Relaxed surfaces of HfGePt (F-43m)

Miller indices refer to the conventional cell with roughly a = 6.1 Å. A slab's termination, or an adsorbate's site, needn't be the most stable one. Unless it was free, the lattice is the bulk crystal's, which may come from another functional.

A (110) slab (10 Ge, 10 Hf and 10 Pt atoms), relaxed in r2SCAN+rVV10 with the first 6 atoms held:
30
Lattice="4.3264 0 0 0 6.1184 0 0 0 34.4688" pbc="T T F"
Hf 0 0 16.153
Pt 2.163 1.53 16.153
Ge 0 3.059 16.153
Ge 2.163 0 18.316
Hf 2.163 3.059 18.316
Pt 0 4.589 18.316
Ge 0 2.949 7.492
Hf 0 5.983 7.486
Pt 2.163 1.406 7.62
Hf 2.163 3.051 9.63
Pt 0 4.611 9.683
Ge 2.163 6.075 9.677
Hf 0 0.007 11.831
Pt 2.163 1.523 11.821
Ge 0 3.056 11.828
Hf 2.163 3.057 13.984
Pt 0 4.59 13.994
Ge 2.163 6.117 13.992
Pt 2.163 1.531 20.475
Ge 0 3.058 20.477
Hf 0 6.117 20.484
Hf 2.163 3.066 22.638
Pt 0 4.582 22.648
Ge 2.163 6.115 22.641
Pt 2.163 1.552 24.786
Ge 0 3.016 24.791
Hf 0 6.11 24.839
Pt 0 4.466 26.849
Hf 2.163 2.924 26.983
Ge 2.163 6.008 26.976
